Relaxed crystal structures

WMo2N6 (R-3m), relaxed in r2SCAN:
{"group": "R-3m", "cell": {"a": 2.911, "c": 34.909}, "sites": [["W", "3a", 0, 0, 0], ["Mo", "6c", 0, 0, 0.222], ["N", "6c", 0, 0, 0.3698], ["N", "6c", 0, 0, 0.4092], ["N", "6c", 0, 0, 0.4803]]}

WMo2N6 (P63/mmc), relaxed in r2SCAN:
{"group": "P6_3/mmc", "cell": {"a": 2.913, "c": 23.178}, "sites": [["W", "2c", "1/3", "2/3", 0.25], ["Mo", "4f", "1/3", "2/3", 0.5832], ["N", "4e", 0, 0, 0.1965], ["N", "4e", 0, 0, 0.1365], ["N", "4e", 0, 0, 0.0297]]}

WMo2N6 (I41/amd), relaxed in r2SCAN:
{"group": "I4_1/amd", "origin": 2, "cell": {"a": 6, "c": 25.445}, "sites": [["W", "4a", 0, 0.75, 0.125], ["Mo", "8e", 0, 0.25, 0.2085], ["N", "8d", 0, 0, 0.5], ["N", "16h", 0, 0.0004, 0.1668]]}

WMo2N6 (P-1), relaxed in r2SCAN:
{"group": "P-1", "cell": {"a": 4.979, "b": 4.977, "c": 43.277, "alpha": 90.34, "beta": 93.05, "gamma": 119.98}, "sites": [["W", "1a", 0, 0, 0], ["N", "2i", 0.6945, 0.0084, 0.0287], ["N", "2i", 0.0212, 0.689, 0.0287], ["N", "2i", 0.3405, 0.3351, 0.0287], ["Mo", "2i", 0.3753, 0.0261, 0.0581], ["Mo", "2i", 0.0336, 0.355, 0.0581], ["Mo", "2i", 0.7047, 0.6845, 0.0581], ["N", "2i", 0.7149, 1.0217, 0.0876], ["N", "2i", 0.0683, 0.702, 0.0876], ["N", "2i", 0.3879, 0.3753, 0.0876], ["W", "2i", 0.409, 0.7106, 0.1161], ["N", "2i", 0.4279, 1.0469, 0.1449], ["N", "2i", 0.1028, 0.3964, 0.1449], ["N", "2i", 0.7526, 0.7211, 0.1449], ["Mo", "2i", 0.7845, 0.0705, 0.174], ["Mo", "2i", 0.1089, 0.7327, 0.174], ["Mo", "2i", 0.4467, 0.3947, 0.174], ["N", "2i", 0.4677, 0.073, 0.2061], ["N", "2i", 0.1336, 0.4135, 0.2061], ["N", "2i", 0.8016, 0.7474, 0.2061], ["W", "2i", 0.8229, 0.0902, 0.2409], ["W", "2i", 0.1576, 0.7573, 0.2409], ["Mo", "2i", 0.4897, 0.4246, 0.24], ["N", "2i", 0.5068, 0.0968, 0.2664], ["N", "2i", 0.1711, 0.4325, 0.2663], ["N", "2i", 0.8425, 0.7683, 0.2663], ["N", "2i", 0.9473, 0.542, 0.3345], ["N", "2i", 0.7004, 0.4044, 0.3387], ["N", "2i", 0.0953, 0.1231, 0.3972], ["N", "2i", 0.2247, 0.0167, 0.4072], ["N", "2i", 0.5798, 0.6961, 0.4639], ["N", "2i", 0.7064, 0.9393, 0.472]]}

W2MoN3 (P-62m), relaxed in r2SCAN:
{"group": "P-62m", "cell": {"a": 4.948, "c": 2.873}, "sites": [["Mo", "1a", 0, 0, 0], ["W", "2c", "1/3", "2/3", 0], ["N", "3g", 0.3403, 0, 0.5]]}

WMo2N6 (Pm), relaxed in r2SCAN:
{"group": "Pm", "cell": {"a": 4.977, "b": 44.35, "c": 4.975, "beta": 119.99}, "sites": [["W", "1a", 0.3333, 0, 0], ["Mo", "1a", -0.0087, 0, 0.316], ["Mo", "1a", 0.6752, 0, 0.6578], ["N", "2c", 0.6531, 0.0287, 0.9796], ["N", "2c", 0.0136, 0.0287, 0.6601], ["N", "2c", 0.3331, 0.0287, 0.3312], ["W", "2c", 0.3333, 0.0565, 0.6533], ["N", "2c", 0.3356, 0.0846, 0.9789], ["N", "2c", 0.0087, 0.0845, 0.3332], ["N", "2c", 0.6556, 0.0845, 0.6532], ["Mo", "2c", 0.6705, 0.1132, -0.0114], ["Mo", "2c", 0, 0.1132, 0.6595], ["Mo", "2c", 0.3292, 0.1131, 0.3177], ["N", "2c", 0.3447, 0.1418, -0.0022], ["N", "2c", 0.9907, 0.1418, 0.3241], ["N", "2c", 0.6643, 0.1418, 0.6439], ["W", "2c", 0.6668, 0.1698, 0.3221], ["N", "2c", 0.664, 0.1977, -0.0023], ["N", "2c", 0.9911, 0.1977, 0.6438], ["N", "2c", 0.3451, 0.1977, 0.3249], ["Mo", "2c", 0.329, 0.2263, -0.0131], ["Mo", "2c", 0.0018, 0.2263, 0.3195], ["Mo", "2c", 0.6692, 0.2263, 0.6598], ["N", "2c", 0.663, 0.2551, -0.0131], ["N", "2c", 0.0019, 0.2551, 0.6536], ["N", "2c", 0.3352, 0.2551, 0.3258], ["W", "2c", 0.3334, 0.2805, 0.6555], ["N", "2c", 0.3333, 0.3183, 0.6555], ["N", "2c", 0.6666, 0.3508, 0.3216], ["N", "2c", 0.6626, 0.3754, 0.3143], ["N", "2c", 0.0331, 0.4289, 1.0631], ["N", "2c", 0.1612, 0.4415, 0.2798], ["N", "1b", 0.2825, 0.5, 0.8483], ["N", "1b", 0.5348, 0.5, 0.9519]]}

WMo2N6 (P1), relaxed in r2SCAN:
{"group": "P1", "cell": {"a": 4.989, "b": 4.995, "c": 48.054, "alpha": 88.69, "beta": 88.53, "gamma": 60.04}, "sites": [["W", "1a", 0, 0, 0], ["W", "1a", 0.0003, 0.982, 0.2146], ["W", "1a", 0.293, 0.6056, 0.4761], ["W", "1a", 0.3147, 0.3016, 0.3191], ["W", "1a", 0.3525, 0.3283, 0.1102], ["W", "1a", 0.6073, 0.9479, 0.4759], ["W", "1a", 0.9508, 0.29, 0.4761], ["W", "1a", 0.9644, 0.9546, 0.4239], ["Mo", "1a", 0.0057, 0.6557, 0.1617], ["Mo", "1a", 0.0083, 0.722, 0.9434], ["Mo", "1a", 0.0269, 0.3371, 0.0574], ["Mo", "1a", 0.3095, 0.9572, 0.3705], ["Mo", "1a", 0.3286, 0.6415, 0.2661], ["Mo", "1a", 0.3358, 0.0715, 0.9453], ["Mo", "1a", 0.3472, 0.9844, 0.1616], ["Mo", "1a", 0.3618, 0.6704, 0.0574], ["Mo", "1a", 0.6394, 0.2986, 0.3705], ["Mo", "1a", 0.6573, 0.9713, 0.2661], ["Mo", "1a", 0.6602, 0.3961, 0.9451], ["Mo", "1a", 0.677, 0.3259, 0.1617], ["Mo", "1a", 0.6942, 0.0033, 0.0573], ["Mo", "1a", 0.7107, 0.7204, 0.001], ["Mo", "1a", 0.9677, 0.6289, 0.3704], ["Mo", "1a", 0.9872, 0.3128, 0.2661], ["N", "1a", 0.0015, 0.8247, 0.561], ["N", "1a", 0.0076, 0.3058, 0.188], ["N", "1a", 0.0259, 0.3231, 0.1352], ["N", "1a", 0.0326, 0.6775, 0.0308], ["N", "1a", 0.0345, 0.6555, 0.0836], ["N", "1a", 0.264, 0.9448, 0.4989], ["N", "1a", 0.2743, 0.447, 0.861], ["N", "1a", 0.2805, 0.9513, 0.4482], ["N", "1a", 0.288, 0.6352, 0.3967], ["N", "1a", 0.3038, 0.1327, 0.6851], ["N", "1a", 0.3084, 0.6225, 0.344], ["N", "1a", 0.3172, 0.9846, 0.2924], ["N", "1a", 0.3181, 0.9807, 0.2396], ["N", "1a", 0.3258, 0.6625, 0.188], ["N", "1a", 0.3296, 0.7496, 0.9222], ["N", "1a", 0.3429, 0.7279, 0.9745], ["N", "1a", 0.3461, 0.6494, 0.1352], ["N", "1a", 0.3477, 0.0032, 0.03], ["N", "1a", 0.3554, 0.011, 0.0835], ["N", "1a", 0.3906, 0.2041, 0.855], ["N", "1a", 0.4203, 0.2495, 0.6757], ["N", "1a", 0.5077, 0.681, 0.7943], ["N", "1a", 0.5373, 0.709, 0.6167], ["N", "1a", 0.6101, 0.2716, 0.4989], ["N", "1a", 0.6346, 0.9762, 0.344], ["N", "1a", 0.6374, 0.2709, 0.4484], ["N", "1a", 0.6425, 0.3029, 0.2924], ["N", "1a", 0.645, 0.9605, 0.3966], ["N", "1a", 0.6647, 0.0763, 0.9213], ["N", "1a", 0.6715, 0.3007, 0.2396], ["N", "1a", 0.6727, 0.0034, 0.1352], ["N", "1a", 0.6766, 0.0472, 0.9724], ["N", "1a", 0.6789, 0.3334, 0.0834], ["N", "1a", 0.6822, 0.9875, 0.188], ["N", "1a", 0.7092, 0.344, 0.0298], ["N", "1a", 0.736, 0.5548, 0.8038], ["N", "1a", 0.7684, 0.5778, 0.6255], ["N", "1a", 0.8498, 0.0204, 0.7444], ["N", "1a", 0.8732, 0.0759, 0.5633], ["N", "1a", 0.9368, 0.6181, 0.4989], ["N", "1a", 0.9566, 0.6321, 0.4483], ["N", "1a", 0.9676, 0.7909, 0.7351], ["N", "1a", 0.9697, 0.2788, 0.3967], ["N", "1a", 0.988, 0.2962, 0.344], ["N", "1a", 0.9882, 0.3644, 0.9742], ["N", "1a", 0.9919, 0.4092, 0.9219], ["N", "1a", 0.9978, 0.6545, 0.2396], ["N", "1a", 0.999, 0.6278, 0.2924]]}

WMo2N6 (Pm), relaxed in r2SCAN:
{"group": "Pm", "cell": {"a": 4.985, "b": 33.864, "c": 4.985, "beta": 119.98}, "sites": [["W", "1a", 0.3333, 0, 0], ["W", "1a", -0.0093, 0, 0.3149], ["W", "1a", 0.6757, 0, 0.6574], ["N", "2c", 0.6562, 0.0376, 0.9802], ["N", "2c", 0.0104, 0.0376, 0.6576], ["N", "2c", 0.3331, 0.0376, 0.3345], ["W", "2c", 0.3332, 0.0744, 0.6574], ["N", "2c", 0.3355, 0.1107, 0.9813], ["N", "2c", 0.0094, 0.1107, 0.3358], ["N", "2c", 0.6549, 0.1107, 0.6552], ["Mo", "2c", 0.6708, 0.1482, -0.0091], ["Mo", "2c", -0.0003, 0.1482, 0.6615], ["Mo", "2c", 0.3293, 0.1482, 0.32], ["N", "2c", 0.3451, 0.1857, 0.0004], ["N", "2c", 0.9903, 0.1857, 0.3263], ["N", "2c", 0.6644, 0.1857, 0.6455], ["W", "2c", 0.6667, 0.2226, 0.3236], ["N", "2c", 0.6647, 0.2589, 0.0006], ["N", "2c", 0.9902, 0.2589, 0.6458], ["N", "2c", 0.3449, 0.2589, 0.3262], ["Mo", "2c", 0.3288, 0.2965, -0.0096], ["Mo", "2c", 0.0007, 0.2965, 0.3207], ["Mo", "2c", 0.6703, 0.2965, 0.6615], ["N", "2c", 0.6552, 0.3336, -0.018], ["N", "2c", 0.0063, 0.3336, 0.6545], ["N", "2c", 0.3354, 0.3336, 0.3326], ["Mo", "2c", 0.3326, 0.3699, 0.6564], ["N", "2c", 0.6227, 0.4159, 0.6499], ["N", "2c", 0.676, 0.4476, 0.6434], ["N", "2c", 0.3258, 0.4159, 0.9464], ["N", "2c", 0.3197, 0.4477, -0.0001], ["N", "2c", 1.0283, 0.4149, 0.3521], ["N", "2c", 0.9701, 0.4466, 0.2937]]}

WMo2N6 (Cmcm), relaxed in r2SCAN+rVV10:
{"group": "Cmcm", "cell": {"a": 8.721, "b": 5.035, "c": 7.719}, "sites": [["W", "4c", 0, 0.3333, 0.25], ["Mo", "8g", 0.3334, 0.3333, 0.25], ["N", "8f", 0, 0.0024, 0.0897], ["N", "16h", 0.3347, -0.0012, 0.0897]]}
